Relaxed structures from a DFT study of antisite disorder in Al3Hf (I4/mmm); D022 structure, long-range order parameter 0.00, where 1 is ordered and 0 random

They can include metastable forms, forms that only their symmetry keeps from distorting, and reference structures, such as a clean host or a free molecule. Many lattices were held, and may come from another functional. Learned potentials proposed many of the starting structures, and made any amorphous part.

A periodic cell (144 Al and 48 Hf atoms), relaxed in PBEsol with the lattice free:
192
Lattice="-8.533 7.9524 -8.2135 4.0742 11.8434 8.3145 12.8068 3.8009 -8.3864" pbc="T T T"
Al 4.4 13.655 -14.589
Al 2.455 11.571 -14.527
Al 2.195 13.657 -12.53
Al 6.33 13.854 -12.484
Al 4.349 11.756 -12.449
Al 4.19 15.688 -12.443
Al 2.335 9.794 -12.349
Al 6.464 9.811 -12.268
Al -0.057 11.817 -12.138
Al -0.08 9.845 -10.38
Al 2.086 11.75 -10.413
Al 6.301 11.888 -10.358
Al 4.159 13.732 -10.405
Hf 2.178 7.767 -10.321
Al 6.765 7.838 -10.302
Al 4.303 9.843 -10.27
Al 8.577 9.802 -10.301
Al 8.453 13.902 -10.255
Hf 6.168 15.847 -10.315
Hf 6.535 5.479 -8.687
Al 4.458 7.561 -8.656
Al 10.79 5.505 -8.437
Al 8.7 7.467 -8.356
Al 6.516 9.813 -8.375
Hf -2.283 9.97 -8.352
Hf -0.119 11.89 -8.394
Al 4.057 15.82 -8.381
Al 6.062 17.899 -8.366
Hf -0.062 8.035 -8.253
Al 2.156 9.947 -8.334
Al 4.3 11.802 -8.311
Al 8.394 11.832 -8.306
Hf 2.107 13.68 -8.337
Al 6.329 13.848 -8.319
Al 10.471 14.048 -8.314
Hf 8.421 16.157 -8.285
Al 2.062 17.751 -8.256
Al 6.414 21.411 -8.251
Al 1.93 5.886 -8.234
Hf -4.365 7.889 -8.209
Al 10.639 9.636 -8.25
Al 8.377 19.429 -8.17
Al 4.075 19.767 -7.888
Hf 6.439 7.589 -6.561
Al 4.358 9.631 -6.615
Al 8.518 9.617 -6.45
Al 10.507 11.898 -6.499
Hf 8.636 5.247 -6.383
Al 10.711 7.482 -6.421
Al 12.808 9.653 -6.398
Al 6.376 11.825 -6.346
Al -2.286 11.983 -6.3
Al -0.063 13.876 -6.252
Hf 8.357 13.959 -6.277
Al 2.092 15.69 -6.276
Al 5.93 4.175 -6.223
Al -2.308 7.952 -6.155
Hf -4.439 10.037 -6.238
Al 1.938 11.756 -6.221
Al 4.104 13.637 -6.249
Hf 6.07 15.818 -6.22
Al 10.553 15.853 -6.23
Hf 3.874 6.184 -6.088
Al -6.37 7.797 -6.101
Al -0.313 9.977 -6.13
Hf -0.104 17.541 -6.096
Al 4.025 17.727 -6.114
Al 8.572 21.404 -6.108
Al 4.259 21.892 -6.086
Al -4.272 5.908 -6.021
Hf -0.028 6.022 -6.033
Al 1.844 8.252 -6.005
Hf 6.334 19.586 -6.04
Al 8.457 17.679 -5.925
Al 10.63 19.62 -5.79
Al 8.668 7.574 -4.528
Al 6.625 9.59 -4.469
Hf 10.659 9.645 -4.52
Hf 12.609 11.882 -4.505
Al 4.249 11.482 -4.366
Hf 8.539 11.738 -4.372
Hf 6.351 2.053 -4.314
Al 14.639 9.784 -4.256
Al 10.407 13.87 -4.334
Hf -2.185 14.048 -4.297
Al 4.125 3.967 -4.166
Al 2.064 13.566 -4.189
Al 6.29 13.664 -4.198
Al 4.054 15.582 -4.157
Hf 6.278 5.994 -4.085
Hf 4.088 8.382 -4.112
Al -0.258 11.882 -4.14
Hf -4.44 12.089 -4.107
Al 12.711 15.316 -4.138
Al 8.128 15.748 -4.136
Hf -2.256 17.558 -4.063
Al -0.159 19.652 -4.056
Hf 4.027 19.81 -4.121
Al -0.015 3.953 -4.035
Al -2.189 6.062 -4.025
Al 1.934 6.136 -4.033
Hf -4.401 8.068 -3.95
Al -2.324 10.018 -4.036
Al 1.787 10.129 -3.953
Al 0.12 15.734 -3.976
Al 2.063 17.607 -4.03
Al 6.114 17.663 -4.024
Al -4.071 3.992 -3.946
Al -0.251 8.063 -3.932
Al 10.605 17.532 -3.865
Hf 8.584 19.554 -3.79
Al 14.842 11.901 -2.45
Al 8.667 9.707 -2.351
Al 4.228 1.862 -2.254
Hf 14.938 15.253 -2.278
Al 6.17 3.969 -2.161
Al 8.536 5.957 -2.227
Al 10.63 7.825 -2.241
Hf 12.585 10.053 -2.203
Hf 6.325 11.537 -2.247
Al 10.46 11.907 -2.25
Al -0.108 13.846 -2.205
Al 10.838 15.357 -2.215
Al 12.893 17.455 -2.177
Al 1.984 3.994 -2.124
Hf 3.993 6.08 -2.135
Al 6.137 8.109 -2.057
Al 4.208 13.385 -2.139
Hf 8.41 13.899 -2.117
Al -4.531 14.079 -2.118
Al 1.884 19.709 -2.084
Al -0.012 1.867 -2.04
Al -0.121 5.98 -1.976
Hf -2.254 12.192 -2.01
Hf 2.248 15.361 -1.969
Al -2.194 15.588 -2.018
Hf 5.933 15.626 -2.023
Al 8.203 17.315 -2.026
Al -0.085 17.626 -1.972
Al 3.973 17.735 -1.976
Al -2.081 3.967 -1.941
Al 1.994 8.173 -1.921
Al 3.841 10.127 -1.931
Al 1.805 12.015 -1.921
Al 12.677 13.334 -1.939
Al -4.254 17.492 -1.924
Hf -2.21 7.995 -1.787
Al -0.184 10.092 -1.786
Al 6.234 5.918 -0.299
Al 12.921 15.44 -0.313
Al 4.094 3.948 -0.202
Hf 8.445 7.83 -0.197
Al 2.047 1.902 -0.064
Al -0.029 3.874 -0.059
Al 1.971 5.975 -0.095
Hf 8.503 11.689 -0.097
Al 3.998 8.029 -0.003
Al 6.422 9.805 0.009
Al 6.335 13.638 -0.03
Al -0.023 8.015 0.082
Al 4.426 11.709 0.082
Al 0.174 15.423 0.11
Al 8.152 15.779 0.117
Hf -2.127 17.386 0.139
Hf 1.855 17.668 0.113
Al -4.31 19.531 0.106
Hf -0.136 12.303 0.205
Al 2.399 13.573 0.187
Hf 10.573 13.94 0.225
Al 4.037 15.78 0.192
Hf 2.018 10.177 0.29
Al -2.193 14.219 0.337
Al 4.15 5.947 1.85
Al 6.19 7.86 1.771
Al -0.286 10.074 1.938
Al 2.025 4.04 2.026
Al 2.048 7.792 1.98
Al 4.267 9.861 2.037
Al 8.297 13.726 2.048
Al 6.4 11.725 2.1
Al 10.372 11.718 2.113
Hf 6.117 15.689 2.103
Al 4.183 13.699 2.179
Al 1.943 12.102 2.335
Al 2.004 15.812 2.34
Al -0.15 13.895 2.524
Al 2.095 9.838 3.731
Al 4.098 7.794 3.983
Al 4.195 11.709 4.144
Al 6.196 13.779 4.22
Al 2.08 13.837 4.353
Hf 6.123 11.721 6.194

A periodic cell (144 Al and 48 Hf atoms), relaxed in PBEsol with the lattice free:
192
Lattice="12.6264 -2.1772 -4.2679 -1.9048 6.8916 -13.2609 5.3837 15.3761 4.1466" pbc="T T T"
Al 9.302 4.533 -15.355
Al 10.444 7.248 -15.416
Al 7.401 6.699 -15.283
Al 3.398 8.956 -13.358
Al 8.452 11.574 -13.411
Hf 7.405 4.563 -13.271
Hf 1.408 6.85 -13.259
Al 10.309 9.277 -13.341
Al 12.505 11.327 -13.267
Al 10.648 13.41 -13.303
Al 14.256 13.51 -13.287
Al 12.397 15.772 -13.305
Hf 14.613 17.847 -13.299
Hf 5.359 6.782 -13.198
Al 12.197 6.813 -13.159
Al 5.572 11.162 -13.211
Al 10.718 4.315 -13.076
Al 9.218 6.725 -13.011
Al 7.441 8.848 -12.999
Al 6.914 15.914 -11.608
Al 8.6 13.774 -11.455
Al 12.22 9.216 -11.259
Hf 10.219 11.447 -11.289
Al 12.53 17.95 -11.269
Al 5.376 4.573 -11.155
Al 1.875 13.517 -11.183
Hf 14.234 15.602 -11.199
Al -0.436 7.057 -11.106
Al 1.789 9.047 -11.062
Hf 5.307 9.09 -11.15
Al 3.535 11.355 -11.062
Al 12.432 13.368 -11.115
Al 10.795 15.708 -11.104
Al 8.792 17.967 -11.126
Al 10.687 20.073 -11.077
Hf 3.432 6.789 -10.997
Al 5.7 13.44 -10.986
Al 3.765 15.613 -11.012
Al 8.95 4.47 -10.927
Hf 7.221 6.771 -10.921
Al 7.389 11.078 -10.909
Hf 0.043 11.292 -10.864
Al 10.66 2.304 -10.847
Al 9.184 8.852 -10.761
Al 10.851 6.661 -10.71
Al 8.635 15.875 -9.25
Hf 12.252 11.24 -9.166
Al 10.34 13.538 -9.158
Al 4.839 20.283 -9.188
Al 3.555 4.591 -9.103
Al 5.358 11.184 -9.066
Hf 14.536 13.321 -9.094
Al 3.689 13.615 -9.055
Al 14.331 17.607 -9.15
Al 10.685 17.838 -9.086
Al 6.843 18.292 -9.081
Al 1.582 6.721 -8.985
Hf 5.758 15.718 -8.995
Al 8.799 20.089 -9.039
Al 7.047 4.663 -8.868
Al 3.526 8.967 -8.871
Hf 7.483 13.226 -8.87
Al 12.509 15.458 -8.949
Al 16.147 15.613 -8.886
Al 3.727 17.74 -8.93
Hf 8.607 2.262 -8.769
Al 5.313 6.827 -8.821
Al 7.055 8.973 -8.804
Hf 10.64 4.443 -8.748
Al 8.896 6.875 -8.712
Al 11.104 8.633 -8.736
Al 1.91 11.342 -8.712
Al 0.021 4.427 -8.614
Al 12.815 6.437 -8.6
Hf 9.268 10.891 -8.528
Al 12.499 13.373 -7.211
Al 3.601 15.697 -7.075
Al 12.579 17.728 -7.136
Al 14.228 11.279 -7.007
Al 10.628 15.543 -7.044
Al 6.73 20.167 -6.998
Al 1.437 9.26 -6.88
Al 5.379 13.6 -6.929
Al 8.836 17.753 -6.904
Al 3.951 2.296 -6.762
Al 5.1 4.847 -6.774
Al 3.178 7.089 -6.814
Al 1.954 13.409 -6.842
Al 8.818 4.305 -6.688
Hf 0.069 6.705 -6.698
Al 3.843 11.137 -6.739
Hf 6.922 11.059 -6.65
Al 7.462 15.346 -6.717
Al 14.191 15.456 -6.676
Al 5.674 17.607 -6.7
Al 3.762 19.728 -6.719
Al 10.656 2.177 -6.641
Al 6.728 2.567 -6.629
Hf 2.14 4.428 -6.63
Hf 10.626 6.608 -6.557
Al 5.361 8.7 -6.623
Hf 12.882 8.79 -6.619
Hf 12.606 4.231 -6.473
Al 7.236 6.699 -6.461
Al 11.205 11.02 -6.484
Al 9.111 13.066 -6.546
Al 9.027 8.945 -6.431
Al 10.939 17.746 -4.986
Hf 1.732 11.314 -4.872
Al 11.276 13.17 -4.905
Al 3.224 9.004 -4.789
Al 5.321 15.701 -4.714
Al 1.84 2.315 -4.567
Al 8.678 2.279 -4.638
Hf 4.948 6.784 -4.561
Al 15.868 11.1 -4.593
Al 14.089 13.334 -4.605
Al 3.829 13.408 -4.586
Hf 6.979 13.354 -4.552
Al 10.639 0.249 -4.471
Hf 0.053 4.445 -4.462
Al 10.486 4.387 -4.533
Hf 7.03 4.578 -4.53
Al 12.538 6.275 -4.468
Hf 9.356 15.313 -4.54
Hf 16.07 15.5 -4.516
Al 7.385 17.664 -4.542
Al 3.848 4.178 -4.396
Al 14.46 8.442 -4.351
Hf 11.066 8.707 -4.374
Al 7.088 9.023 -4.373
Al 12.925 10.854 -4.386
Hf 9.202 11.16 -4.416
Al 12.496 -1.801 -4.338
Al 12.589 2.253 -4.277
Al 2.047 6.445 -4.291
Al 5.177 11.141 -4.339
Al 12.285 15.505 -4.27
Al 8.938 6.799 -4.219
Al 7.348 -0.036 -4.069
Al 5.561 2.071 -4.076
Al 5.004 9.061 -2.618
Hf 16.21 13.242 -2.465
Hf 7.25 15.589 -2.45
Al 5.346 17.814 -2.48
Al 11.114 10.727 -2.357
Al 3.206 11.157 -2.374
Al 7.197 11.198 -2.412
Al 9.103 13.284 -2.401
Hf 3.577 15.541 -2.372
Al 10.337 2.322 -2.338
Al 8.838 4.657 -2.335
Hf 6.819 6.854 -2.324
Hf 12.265 13.246 -2.275
Al 14.186 15.427 -2.343
Hf 12.317 4.284 -2.194
Hf 14.378 6.412 -2.236
Al 10.95 6.752 -2.195
Hf 2.057 8.566 -2.19
Al 12.938 8.818 -2.213
Hf 9.032 8.877 -2.247
Al 5.329 13.273 -2.226
Al 5.341 0.033 -2.061
Al 3.348 2.096 -2.111
Hf 0.204 2.396 -2.135
Hf 5.406 4.235 -2.063
Al 2.112 4.501 -2.142
Hf 7.484 2.09 -1.979
Al 14.35 11.152 -1.986
Al 3.936 6.559 -1.864
Al 10.66 15.524 -1.916
Al 6.896 9.132 -0.429
Hf 9.223 11.183 -0.277
Al 5.226 11.293 -0.344
Al 7.309 13.353 -0.34
Al 5.443 15.554 -0.283
Al 8.677 6.867 -0.235
Al 10.972 8.87 -0.058
Al 1.88 6.519 0.034
Hf 4.069 8.714 0.018
Al 12.37 11.275 -0.011
Hf 14.502 13.199 0.025
Al 8.8 15.605 0.017
Al 10.703 13.533 0.09
Al 3.698 4.428 0.161
Al 1.798 2.412 0.261
Al 5.782 6.415 0.259
Al 5.291 13.126 1.647
Al 7.114 11.064 1.921
Al 8.793 13.265 2.007
Al 6.86 15.222 1.957
Hf 3.618 10.978 2.111

A periodic cell (144 Al and 48 Hf atoms), relaxed in PBEsol with the lattice free:
192
Lattice="-2.1738 -13.6399 -4.2292 14.9099 -1.9047 -4.2194 6.3608 -5.7865 12.5805" pbc="T T T"
Al 12.753 -15.436 -8.337
Al 12.947 -13.301 -6.557
Al 7.925 -13.889 -6.382
Al 10.561 -11.858 -6.308
Hf 10.521 -14.909 -6.225
Al 12.802 -9.866 -6.077
Hf 12.956 -15.145 -4.405
Al 8.379 -15.335 -4.268
Hf 8.532 -12.224 -4.272
Al 13.367 -11.802 -4.293
Al 6.046 -13.701 -4.197
Al 11.164 -13.076 -4.174
Al 10.565 -10.024 -4.215
Al 2.021 -13.73 -4.112
Al 4.107 -11.727 -4.14
Al 12.747 -7.854 -4.074
Al 8.512 -7.772 -4.15
Al 10.635 -5.73 -4.145
Hf 6.232 -9.624 -4.047
Hf 14.82 -5.921 -3.961
Al 12.771 -3.635 -4.01
Hf 10.531 -15.083 -2.401
Hf 12.618 -17.307 -2.326
Al 12.757 -10.012 -2.321
Al 8.426 -9.887 -2.341
Al 10.565 -7.932 -2.265
Al 14.879 -15.451 -2.217
Al 6.263 -11.77 -2.176
Al 15.361 -11.831 -2.203
Al 8.495 -5.802 -2.191
Hf 4.143 -5.612 -2.208
Hf 10.457 -3.586 -2.248
Al 8.238 -1.931 -2.175
Al 6.06 -15.627 -2.138
Al 0.14 -13.611 -2.11
Al 4.154 -13.628 -2.059
Al 2.186 -11.646 -2.125
Al 0.272 -9.644 -2.073
Al 4.187 -9.615 -2.081
Al 2.156 -7.676 -2.105
Al 12.574 -5.846 -2.105
Hf 6.388 -3.801 -2.117
Al 8.075 -13.775 -2.009
Al 10.281 -11.842 -2.032
Al 6.29 -7.614 -2.026
Al -0.14 -5.851 -1.98
Al 14.855 -3.747 -2.008
Hf 12.858 -13.203 -1.859
Al 14.798 -7.868 -1.859
Al 10.587 -17.377 -0.256
Al 14.59 -17.3 -0.307
Al 6.284 -9.72 -0.179
Al 10.051 -9.527 -0.156
Al -0.074 -15.486 -0.078
Al 12.592 -15.4 -0.096
Al 12.111 -11.165 -0.073
Hf 14.75 -10.146 -0.119
Hf 12.559 -8.066 -0.07
Hf 10.5 -5.971 -0.057
Al 14.712 -5.82 -0.137
Hf 12.647 -3.749 -0.146
Al 4.262 -15.712 0.016
Al 8.544 -15.456 -0.033
Al 6.244 -13.666 -0.03
Hf 15.09 -13.707 0.04
Al 2.267 -13.641 0.019
Al 10.517 -13.528 0.023
Al 0.424 -11.7 -0.034
Al 4.276 -11.686 0.014
Al 8.247 -11.684 -0.017
Al 2.332 -9.645 0.038
Al 4.253 -7.692 -0.011
Al 8.173 -7.647 -0.042
Al 2.27 -5.787 -0.023
Al 6.245 -5.714 -0.006
Al 8.44 -3.85 -0.039
Al 16.87 -7.818 0.088
Hf 0.18 -7.711 0.124
Al 4.197 -3.882 0.099
Al 6.232 -2.01 0.1
Al 2.062 -2.013 0.155
Hf 8.472 -17.603 1.737
Al 2.035 -15.72 1.782
Hf 12.735 -13.206 1.847
Hf 14.957 -19.096 1.85
Al 10.368 -11.445 1.921
Al 14.777 -7.898 1.899
Al 12.701 -5.829 1.871
Al 16.87 -5.81 1.891
Al 12.562 -17.566 1.99
Al 14.77 -15.784 2.042
Al 6.463 -15.566 1.953
Al 10.614 -15.476 2.017
Al 8.479 -13.474 2.041
Al 6.282 -11.644 1.984
Al 8.277 -9.645 1.996
Al 6.276 -7.782 1.968
Al 8.476 -5.866 2.003
Hf 10.547 -3.711 2.023
Al 4.335 -13.78 2.112
Hf 17.17 -13.814 2.147
Al 2.285 -11.889 2.107
Al 12.904 -9.931 2.149
Al 10.655 -8.001 2.093
Al 4.335 -5.823 2.098
Al 15.129 -11.692 2.242
Al 4.237 -9.76 2.152
Hf 17.075 -9.64 2.212
Hf 2.257 -7.669 2.211
Hf 2.103 -4.039 2.225
Al 6.391 -4.017 2.161
Al 17.076 -17.205 2.342
Hf 4.327 -2.061 2.326
Al 17.176 -19.266 3.936
Al 10.715 -5.861 3.876
Al 6.549 -17.482 4.049
Hf 8.554 -15.494 4.01
Hf 2.175 -14.074 4.05
Al 12.913 -7.725 4.011
Al 14.869 -5.659 3.971
Al 12.548 -19.265 4.131
Al 10.384 -17.62 4.066
Al 4.511 -15.738 4.094
Al 6.447 -13.5 4.088
Hf 10.705 -13.293 4.067
Al 10.898 -9.895 4.084
Hf 6.348 -9.681 4.124
Al 8.607 -7.85 4.08
Al 6.493 -6.034 4.106
Al 8.499 -3.929 4.116
Al 2.187 -17.203 4.162
Hf 12.54 -15.706 4.201
Hf 14.833 -13.801 4.166
Al 4.215 -11.724 4.198
Al 17.073 -11.687 4.243
Al 8.486 -11.506 4.193
Al 15.022 -9.601 4.219
Al 17.05 -7.54 4.153
Al 13.033 -11.623 4.276
Al 2.244 -9.766 4.3
Al 4.208 -7.721 4.31
Al 4.229 -4.11 4.258
Hf 14.909 -17.612 4.407
Al 16.989 -15.627 4.517
Al 4.36 -13.727 6.027
Hf 10.772 -7.793 5.951
Hf 14.87 -7.484 6.136
Al 19.197 -7.501 6.091
Al 12.714 -5.754 6.087
Al 6.493 -3.953 6.143
Al 8.415 -17.545 6.199
Hf 6.552 -15.47 6.231
Al 8.598 -13.456 6.2
Al 8.448 -9.567 6.231
Al 12.961 -9.643 6.183
Al 8.517 -5.911 6.178
Hf 10.352 -19.524 6.297
Hf 10.435 -15.616 6.342
Al 12.611 -13.617 6.253
Al 14.881 -11.682 6.308
Al 10.712 -11.399 6.289
Hf 17.108 -9.543 6.309
Al 6.304 -7.746 6.319
Al 4.314 -17.362 6.353
Hf 17.068 -13.539 6.442
Hf 6.354 -11.637 6.355
Al 19.125 -11.628 6.376
Al 4.24 -9.736 6.366
Al 4.267 -5.715 6.445
Al 12.625 -17.538 6.457
Hf 14.764 -15.595 6.495
Al 12.851 -7.645 8.198
Al 17.104 -7.354 8.216
Al 4.497 -15.25 8.337
Al 10.489 -13.496 8.33
Al 8.484 -11.449 8.341
Al 14.832 -9.563 8.252
Al 10.673 -9.433 8.281
Hf 10.518 -6 8.275
Hf 6.486 -5.638 8.342
Al 6.435 -17.368 8.399
Al 8.501 -15.487 8.419
Al 6.66 -13.551 8.389
Hf 12.717 -11.626 8.356
Al 4.265 -7.688 8.443
Hf 4.312 -11.952 8.503
Al 6.23 -9.718 8.518
Al 8.323 -7.823 8.463
Al 8.243 -9.679 10.61
Al 10.421 -7.897 10.586
Hf 6.183 -7.732 10.616
Hf 8.5 -5.762 10.615
